Relaxed structures: Ag2CdVTe4

A uniaxial stress strained Ag2CdVTe4 along [001]. Positive strain is tensile. The atoms and the rest of the lattice relaxed, so that the only stress is the imposed one.

Ag2CdVTe4 (I-42m), spin-polarized, relaxed in N12 (VASP):
{"group": "I-42m", "cell": {"a": 6.323, "c": 12.426}, "sites": [["Ag", "4d", 0, 0.5, 0.25], ["Cd", "2a", 0, 0, 0], ["Te", "8i", 0.2296, 0.2296, 0.6202], ["V", "2b", 0, 0, 0.5]]}

Ag2CdVTe4 (I-42m), spin-polarized, relaxed in HISS (our DFT code) (doubtful: it relaxed to a cell whose proportions differ from the given one's by over 8%):
{"group": "I-42m", "cell": {"a": 6.187, "c": 13.465}, "sites": [["Ag", "4d", 0, 0.5, 0.25], ["Cd", "2a", 0, 0, 0], ["Te", "8i", 0.2375, 0.2375, 0.6212], ["V", "2b", 0, 0, 0.5]]}

Ag2CdVTe4 (I-42m), -0.5% uniaxial strain along [001], spin-polarized, relaxed in r2SCAN (our DFT code):
{"group": "I-42m", "cell": {"a": 6.354, "c": 12.623}, "sites": [["Ag", "4d", 0, 0.5, 0.25], ["Cd", "2a", 0, 0, 0], ["Te", "8i", 0.2326, 0.2326, 0.6208], ["V", "2b", 0, 0, 0.5]]}

Ag2CdVTe4 (I-42m), -0.5% uniaxial strain along [001], spin-polarized, relaxed in PBEsol (our DFT code):
{"group": "I-42m", "cell": {"a": 6.325, "c": 12.184}, "sites": [["Ag", "4d", 0, 0.5, 0.25], ["Cd", "2a", 0, 0, 0], ["Te", "8i", 0.2312, 0.2312, 0.6218], ["V", "2b", 0, 0, 0.5]]}

Ag2CdVTe4 (I-42m), -0.5% uniaxial strain along [001], spin-polarized, relaxed in N12 (VASP):
{"group": "I-42m", "cell": {"a": 6.335, "c": 12.365}, "sites": [["Ag", "4d", 0, 0.5, 0.25], ["Cd", "2a", 0, 0, 0], ["Te", "8i", 0.2296, 0.2296, 0.6203], ["V", "2b", 0, 0, 0.5]]}

Ag2CdVTe4 (I-42m), -0.5% uniaxial strain along [001], spin-polarized, relaxed in HSE06 (our DFT code):
{"group": "I-42m", "cell": {"a": 6.255, "c": 13.218}, "sites": [["Ag", "4d", 0, 0.5, 0.25], ["Cd", "2a", 0, 0, 0], ["Te", "8i", 0.2352, 0.2352, 0.6208], ["V", "2b", 0, 0, 0.5]]}

Ag2CdVTe4 (I-42m), -0.5% uniaxial strain along [001], spin-polarized, relaxed in HISS (our DFT code) (doubtful: it relaxed to a cell whose proportions differ from the given one's by over 8%):
{"group": "I-42m", "cell": {"a": 6.202, "c": 13.396}, "sites": [["Ag", "4d", 0, 0.5, 0.25], ["Cd", "2a", 0, 0, 0], ["Te", "8i", 0.2375, 0.2375, 0.6213], ["V", "2b", 0, 0, 0.5]]}

Ag2CdVTe4 (I-42m), -1% uniaxial strain along [001], spin-polarized, relaxed in r2SCAN (our DFT code):
{"group": "I-42m", "cell": {"a": 6.368, "c": 12.56}, "sites": [["Ag", "4d", 0, 0.5, 0.25], ["Cd", "2a", 0, 0, 0], ["Te", "8i", 0.2326, 0.2326, 0.6209], ["V", "2b", 0, 0, 0.5]]}

Ag2CdVTe4 (I-42m), -1% uniaxial strain along [001], spin-polarized, relaxed in PBEsol (our DFT code):
{"group": "I-42m", "cell": {"a": 6.338, "c": 12.123}, "sites": [["Ag", "4d", 0, 0.5, 0.25], ["Cd", "2a", 0, 0, 0], ["Te", "8i", 0.2312, 0.2312, 0.6219], ["V", "2b", 0, 0, 0.5]]}

Ag2CdVTe4 (I-42m), -1% uniaxial strain along [001], spin-polarized, relaxed in N12 (VASP):
{"group": "I-42m", "cell": {"a": 6.348, "c": 12.303}, "sites": [["Ag", "4d", 0, 0.5, 0.25], ["Cd", "2a", 0, 0, 0], ["Te", "8i", 0.2296, 0.2296, 0.6203], ["V", "2b", 0, 0, 0.5]]}

Ag2CdVTe4 (I-42m), -1% uniaxial strain along [001], spin-polarized, relaxed in HSE06 (our DFT code):
{"group": "I-42m", "cell": {"a": 6.269, "c": 13.151}, "sites": [["Ag", "4d", 0, 0.5, 0.25], ["Cd", "2a", 0, 0, 0], ["Te", "8i", 0.2352, 0.2352, 0.6208], ["V", "2b", 0, 0, 0.5]]}

Ag2CdVTe4 (I-42m), -1% uniaxial strain along [001], spin-polarized, relaxed in HISS (our DFT code) (doubtful: it relaxed to a cell whose proportions differ from the given one's by over 8%):
{"group": "I-42m", "cell": {"a": 6.216, "c": 13.329}, "sites": [["Ag", "4d", 0, 0.5, 0.25], ["Cd", "2a", 0, 0, 0], ["Te", "8i", 0.2375, 0.2375, 0.6213], ["V", "2b", 0, 0, 0.5]]}

Ag2CdVTe4 (I-42m), -1.5% uniaxial strain along [001], spin-polarized, relaxed in r2SCAN (our DFT code):
{"group": "I-42m", "cell": {"a": 6.381, "c": 12.496}, "sites": [["Ag", "4d", 0, 0.5, 0.25], ["Cd", "2a", 0, 0, 0], ["Te", "8i", 0.2326, 0.2326, 0.6209], ["V", "2b", 0, 0, 0.5]]}

Ag2CdVTe4 (I-42m), -1.5% uniaxial strain along [001], spin-polarized, relaxed in PBEsol (our DFT code):
{"group": "I-42m", "cell": {"a": 6.351, "c": 12.061}, "sites": [["Ag", "4d", 0, 0.5, 0.25], ["Cd", "2a", 0, 0, 0], ["Te", "8i", 0.2312, 0.2312, 0.6219], ["V", "2b", 0, 0, 0.5]]}

Ag2CdVTe4 (I-42m), -1.5% uniaxial strain along [001], spin-polarized, relaxed in N12 (VASP):
{"group": "I-42m", "cell": {"a": 6.36, "c": 12.241}, "sites": [["Ag", "4d", 0, 0.5, 0.25], ["Cd", "2a", 0, 0, 0], ["Te", "8i", 0.2296, 0.2296, 0.6204], ["V", "2b", 0, 0, 0.5]]}

Ag2CdVTe4 (I-42m), -1.5% uniaxial strain along [001], spin-polarized, relaxed in HSE06 (our DFT code):
{"group": "I-42m", "cell": {"a": 6.283, "c": 13.085}, "sites": [["Ag", "4d", 0, 0.5, 0.25], ["Cd", "2a", 0, 0, 0], ["Te", "8i", 0.2352, 0.2352, 0.6208], ["V", "2b", 0, 0, 0.5]]}

Ag2CdVTe4 (I-42m), -1.5% uniaxial strain along [001], spin-polarized, relaxed in HISS (our DFT code) (doubtful: it relaxed to a cell whose proportions differ from the given one's by over 8%):
{"group": "I-42m", "cell": {"a": 6.23, "c": 13.261}, "sites": [["Ag", "4d", 0, 0.5, 0.25], ["Cd", "2a", 0, 0, 0], ["Te", "8i", 0.2375, 0.2375, 0.6213], ["V", "2b", 0, 0, 0.5]]}

Ag2CdVTe4 (I-42m), -1.5% uniaxial strain along [001], other dimensions held, spin-polarized, relaxed in r2SCAN (our DFT code):
{"group": "I-42m", "cell": {"a": 6.341, "c": 12.496}, "sites": [["Ag", "4d", 0, 0.5, 0.25], ["Cd", "2a", 0, 0, 0], ["Te", "8i", 0.2328, 0.2328, 0.6211], ["V", "2b", 0, 0, 0.5]]}

Ag2CdVTe4 (I-42m), -1.5% uniaxial strain along [001], other dimensions held, spin-polarized, relaxed in PBEsol (our DFT code):
{"group": "I-42m", "cell": {"a": 6.312, "c": 12.061}, "sites": [["Ag", "4d", 0, 0.5, 0.25], ["Cd", "2a", 0, 0, 0], ["Te", "8i", 0.2315, 0.2315, 0.622], ["V", "2b", 0, 0, 0.5]]}

Ag2CdVTe4 (I-42m), -1.5% uniaxial strain along [001], other dimensions held, spin-polarized, relaxed in N12 (VASP):
{"group": "I-42m", "cell": {"a": 6.323, "c": 12.241}, "sites": [["Ag", "4d", 0, 0.5, 0.25], ["Cd", "2a", 0, 0, 0], ["Te", "8i", 0.2299, 0.2299, 0.6205], ["V", "2b", 0, 0, 0.5]]}

Ag2CdVTe4 (I-42m), -1.5% uniaxial strain along [001], other dimensions held, spin-polarized, relaxed in HSE06 (our DFT code):
{"group": "I-42m", "cell": {"a": 6.241, "c": 13.085}, "sites": [["Ag", "4d", 0, 0.5, 0.25], ["Cd", "2a", 0, 0, 0], ["Te", "8i", 0.2353, 0.2353, 0.621], ["V", "2b", 0, 0, 0.5]]}

Ag2CdVTe4 (I-42m), -1.5% uniaxial strain along [001], other dimensions held, spin-polarized, relaxed in HISS (our DFT code) (doubtful: it relaxed to a cell whose proportions differ from the given one's by over 8%):
{"group": "I-42m", "cell": {"a": 6.187, "c": 13.261}, "sites": [["Ag", "4d", 0, 0.5, 0.25], ["Cd", "2a", 0, 0, 0], ["Te", "8i", 0.2376, 0.2376, 0.6215], ["V", "2b", 0, 0, 0.5]]}
